Relaxed surfaces of FeCo4Ni4 (I4/mmm)

Miller indices refer to the conventional cell with roughly a = 7.4 Å, c = 3.5 Å. A slab's termination, or an adsorbate's site, needn't be the most stable one. Unless it was free, the lattice is the bulk crystal's, which may come from another functional.

A (301) slab (20 Co, 5 Fe and 20 Ni atoms, net moment 66.2 μB), relaxed in r2SCAN:
45
Lattice="7.4326 0 0 3.7163 6.4341 0 0 0 22.2824" pbc="T T F"
Ni 2.463 1.401 7.13
Ni 4.97 1.401 7.13
Co 7.433 1.422 7.088
Fe 3.716 3.564 7.107
Ni 4.967 5.71 7.126
Co 7.433 5.749 7.127
Ni 9.898 5.71 7.126
Co 6.221 3.571 7.177
Co 8.645 3.571 7.177
Fe 0 0 9.12
Ni 1.248 2.145 9.102
Co 3.716 2.125 9.122
Ni 6.184 2.145 9.102
Ni 2.479 4.284 9.124
Ni 4.953 4.284 9.124
Co 7.433 4.305 9.085
Co 6.231 6.42 9.102
Co 8.634 6.42 9.102
Ni 1.25 0.709 11.146
Co 3.716 0.732 11.096
Ni 6.182 0.709 11.146
Co 2.509 2.858 11.141
Co 4.924 2.858 11.141
Fe 7.433 2.858 11.141
Ni 6.182 5.008 11.137
Ni 8.683 5.008 11.137
Co 3.716 4.985 11.186
Ni 2.479 1.433 13.158
Ni 4.953 1.433 13.158
Co 7.433 1.411 13.198
Co 3.716 3.592 13.161
Ni 6.184 3.572 13.18
Ni 8.681 3.572 13.18
Co 4.918 5.731 13.18
Fe 7.433 5.716 13.163
Co 9.947 5.731 13.18
Co 6.221 2.146 15.105
Co 8.645 2.146 15.105
Ni 2.466 0.007 15.156
Ni 4.967 0.007 15.156
Fe 3.716 2.153 15.176
Ni 4.97 4.316 15.153
Co 7.433 4.294 15.195
Ni 9.895 4.316 15.153
Co 3.716 6.402 15.156

A (301) slab with H2O added as an adsorbate (20 Co, 5 Fe, 2 H, 20 Ni and 1 O atoms, net moment 65.4 μB), relaxed in r2SCAN with the first 27 atoms held:
48
Lattice="3.7163 6.4341 0 -3.7163 6.4341 0 0 0 22.2824" pbc="T T F"
Co 0 1.422 5.838
Co -1.212 3.571 5.927
Co 1.212 3.571 5.927
Ni -2.466 5.71 5.876
Co 0 5.749 5.877
Ni 2.466 5.71 5.876
Ni -1.254 7.835 5.88
Ni 1.254 7.835 5.88
Fe 0 9.998 5.857
Co 0 4.305 7.835
Fe 0 0 7.87
Co -1.202 6.42 7.852
Co 1.202 6.42 7.852
Ni -2.468 8.579 7.852
Co 0 8.559 7.872
Ni 2.468 8.579 7.852
Ni -1.237 10.718 7.874
Ni 1.237 10.718 7.874
Co 0 7.166 9.846
Fe 0 2.858 9.891
Ni -1.25 5.008 9.887
Ni 1.25 5.008 9.887
Ni -2.466 7.143 9.896
Ni 2.466 7.143 9.896
Co -1.207 9.292 9.891
Co 1.207 9.292 9.891
Co 0 11.419 9.936
Co -0.001 1.41 11.942
Ni -1.246 3.572 11.927
Ni 1.247 3.573 11.921
Co -2.515 5.731 11.921
Fe 0 5.721 11.907
Co 2.513 5.734 11.92
Ni -1.226 7.875 11.926
Ni 1.228 7.876 11.931
Co 0 10.015 11.93
Co 1.201 2.143 13.84
Co -1.201 2.144 13.85
Ni -2.456 4.319 13.892
Co 0.001 4.293 13.945
Ni 2.455 4.32 13.885
Ni -1.254 6.424 13.899
Ni 1.253 6.424 13.902
Co 0.003 12.833 13.904
Fe 0.002 8.57 14.056
O -0.103 8.709 16.231
H -0.351 9.634 16.382
H -0.881 8.188 16.478

A (301) slab with H2O added as an adsorbate (20 Co, 5 Fe, 2 H, 20 Ni and 1 O atoms, net moment 65.4 μB), relaxed in r2SCAN with the first 27 atoms held:
48
Lattice="3.7163 6.4341 0 -3.7163 6.4341 0 0 0 22.2824" pbc="T T F"
Co 0 1.422 5.838
Co -1.212 3.571 5.927
Co 1.212 3.571 5.927
Ni -2.466 5.71 5.876
Co 0 5.749 5.877
Ni 2.466 5.71 5.876
Ni -1.254 7.835 5.88
Ni 1.254 7.835 5.88
Fe 0 9.998 5.857
Co 0 4.305 7.835
Fe 0 0 7.87
Co -1.202 6.42 7.852
Co 1.202 6.42 7.852
Ni -2.468 8.579 7.852
Co 0 8.559 7.872
Ni 2.468 8.579 7.852
Ni -1.237 10.718 7.874
Ni 1.237 10.718 7.874
Co 0 7.166 9.846
Fe 0 2.858 9.891
Ni -1.25 5.008 9.887
Ni 1.25 5.008 9.887
Ni -2.466 7.143 9.896
Ni 2.466 7.143 9.896
Co -1.207 9.292 9.891
Co 1.207 9.292 9.891
Co 0 11.419 9.936
Co 0 1.416 11.946
Ni -1.239 3.58 11.949
Ni 1.24 3.579 11.95
Co -2.515 5.735 11.924
Fe 0.001 5.701 11.941
Co 2.515 5.734 11.925
Ni -1.234 7.868 11.899
Ni 1.234 7.87 11.897
Co -0.001 10.028 11.903
Co -1.221 2.132 13.854
Co 1.219 2.132 13.854
Ni -2.482 4.32 13.892
Ni 2.478 4.321 13.895
Ni -1.263 6.455 13.888
Ni 1.264 6.456 13.886
Fe 0 8.591 13.917
Co 0 12.836 13.918
Co -0.001 4.245 14.077
O -0.038 4.565 16.224
H -0.91 4.961 16.369
H 0.596 5.283 16.367

A (301) slab with NH3 added as an adsorbate (20 Co, 5 Fe, 3 H, 1 N and 20 Ni atoms, net moment 65.3 μB), relaxed in r2SCAN with the first 27 atoms held:
49
Lattice="3.7163 6.4341 0 -3.7163 6.4341 0 0 0 22.2824" pbc="T T F"
Co 0 1.422 5.838
Co -1.212 3.571 5.927
Co 1.212 3.571 5.927
Ni -2.466 5.71 5.876
Co 0 5.749 5.877
Ni 2.466 5.71 5.876
Ni -1.254 7.835 5.88
Ni 1.254 7.835 5.88
Fe 0 9.998 5.857
Co 0 4.305 7.835
Fe 0 0 7.87
Co -1.202 6.42 7.852
Co 1.202 6.42 7.852
Ni -2.468 8.579 7.852
Co 0 8.559 7.872
Ni 2.468 8.579 7.852
Ni -1.237 10.718 7.874
Ni 1.237 10.718 7.874
Co 0 7.166 9.846
Fe 0 2.858 9.891
Ni -1.25 5.008 9.887
Ni 1.25 5.008 9.887
Ni -2.466 7.143 9.896
Ni 2.466 7.143 9.896
Co -1.207 9.292 9.891
Co 1.207 9.292 9.891
Co 0 11.419 9.936
Co 0 1.408 11.94
Ni -1.247 3.572 11.923
Ni 1.247 3.572 11.923
Co -2.513 5.731 11.92
Fe 0 5.722 11.905
Co 2.513 5.731 11.92
Ni -1.225 7.877 11.931
Ni 1.225 7.877 11.931
Co 0 10.013 11.932
Co -1.198 2.144 13.844
Co 1.198 2.144 13.844
Ni -2.455 4.317 13.888
Co 0 4.292 13.945
Ni 2.454 4.317 13.887
Ni -1.254 6.419 13.896
Ni 1.254 6.419 13.897
Co 0 12.834 13.902
Fe 0 8.565 14.088
N -0.002 8.637 16.222
H -0.065 9.6 16.535
H -0.796 8.12 16.586
H 0.85 8.226 16.589

A (301) slab with NH3 added as an adsorbate (20 Co, 5 Fe, 3 H, 1 N and 20 Ni atoms, net moment 65.4 μB), relaxed in r2SCAN with the first 27 atoms held:
49
Lattice="3.7163 6.4341 0 -3.7163 6.4341 0 0 0 22.2824" pbc="T T F"
Co 0 1.422 5.838
Co -1.212 3.571 5.927
Co 1.212 3.571 5.927
Ni -2.466 5.71 5.876
Co 0 5.749 5.877
Ni 2.466 5.71 5.876
Ni -1.254 7.835 5.88
Ni 1.254 7.835 5.88
Fe 0 9.998 5.857
Co 0 4.305 7.835
Fe 0 0 7.87
Co -1.202 6.42 7.852
Co 1.202 6.42 7.852
Ni -2.468 8.579 7.852
Co 0 8.559 7.872
Ni 2.468 8.579 7.852
Ni -1.237 10.718 7.874
Ni 1.237 10.718 7.874
Co 0 7.166 9.846
Fe 0 2.858 9.891
Ni -1.25 5.008 9.887
Ni 1.25 5.008 9.887
Ni -2.466 7.143 9.896
Ni 2.466 7.143 9.896
Co -1.207 9.292 9.891
Co 1.207 9.292 9.891
Co 0 11.419 9.936
Co 0 1.417 11.94
Co -2.514 5.733 11.925
Fe 0 5.701 11.943
Co 2.514 5.733 11.925
Ni -1.234 7.868 11.896
Ni 1.235 7.868 11.896
Co 0 10.029 11.902
Ni -1.236 3.582 11.952
Ni 1.236 3.582 11.952
Co -1.215 2.126 13.851
Co 1.216 2.125 13.85
Ni -2.482 4.315 13.893
Ni 2.483 4.315 13.894
Ni -1.264 6.454 13.888
Ni 1.264 6.454 13.888
Fe 0 8.588 13.913
Co 0 12.834 13.918
Co 0 4.237 14.113
N 0.002 4.506 16.185
H 0.041 5.49 16.432
H 0.808 4.04 16.589
H -0.842 4.107 16.581
